Relaxed structures: CuSn with Fe on 1 of 10 Cu sites

The cell and atoms relaxed within their starting symmetry. The learned potential PET-MAD chose the sites of any additives.

The crystal (Cu9FeSn10), relaxed in r2SCAN:
{"group": "P-1", "cell": {"a": 6.506, "b": 7.164, "c": 8.742, "alpha": 114.11, "beta": 90.35, "gamma": 90.09}, "sites": [["Cu", "1d", 0.5, 0, 0], ["Cu", "2i", 0.1011, 0.1976, 0.3992], ["Cu", "2i", 0.2014, 0.9006, 0.7985], ["Cu", "2i", 0.3013, 0.5974, 0.2001], ["Cu", "2i", 0.4025, 0.2994, 0.5989], ["Fe", "1c", 0, 0.5, 0], ["Sn", "2i", 0.0491, 0.1864, 0.7013], ["Sn", "2i", 0.1476, 0.2162, 0.0989], ["Sn", "2i", 0.2473, 0.5823, 0.5008], ["Sn", "2i", 0.3474, 0.6166, 0.8999], ["Sn", "2i", 0.4496, 0.9813, 0.2993]]}
